Relaxed point defects in ZrReSi (Pnma)

Each is one defect in a periodic cell, named by the atoms that it adds and removes. Nearby atoms may have rearranged, and its site needn't be the most stable one. Unless it was free, the lattice is the bulk crystal's, which may come from another functional.

One interstitial He atom (HeRe16Si16Zr16), relaxed in r2SCAN with the lattice free:
49
Lattice="6.753 -0.0142 7.8678 6.7542 7.4307 -0.0125 -6.7688 7.4478 0.0024" pbc="T T T"
Re 2.406 2.535 0.43
Re 2.38 9.984 0.406
Re -4.465 6.715 0.496
Re 2.302 6.723 0.482
Si 4.814 10.225 0.85
Si -1.929 10.237 0.884
Si -1.854 6.484 1.162
Si 4.876 6.496 1.154
Zr 0.171 4.642 1.328
Zr 0.163 12.111 1.319
Zr 0.094 8.342 1.399
Zr 6.845 8.342 1.367
Zr 3.467 4.619 2.472
Zr -3.19 8.372 2.499
Zr 3.466 12.069 2.474
Zr 3.554 8.389 2.557
Si 1.521 2.762 2.734
Si 1.49 10.228 2.698
Si 1.455 6.512 2.983
Si 8.182 6.514 3.003
Re -1.094 10.409 3.393
Re 5.658 10.399 3.385
Re -0.976 6.288 3.468
Re 5.747 6.27 3.459
Re 7.52 8.591 4.339
He 3.289 0.682 4.388
Re 0.989 4.42 4.428
Re 7.76 4.403 4.434
Re 0.983 8.58 4.35
Si -1.353 8.344 4.852
Si 5.166 8.298 4.851
Si 5.189 4.621 5.096
Si 5.186 12.062 5.091
Zr 9.834 6.336 5.274
Zr 3.098 6.425 5.251
Zr 3.21 10.231 5.342
Zr 3.216 2.834 5.367
Zr 6.587 6.476 6.426
Zr 6.532 2.762 6.514
Zr -0.168 6.474 6.455
Zr 6.493 10.168 6.509
Si 1.807 8.341 6.649
Si 8.551 8.336 6.605
Si 1.831 4.597 6.958
Si 8.6 4.581 6.982
Re 4.375 8.121 7.332
Re 11.12 8.109 7.284
Re 4.268 4.845 7.395
Re 4.275 12.274 7.393
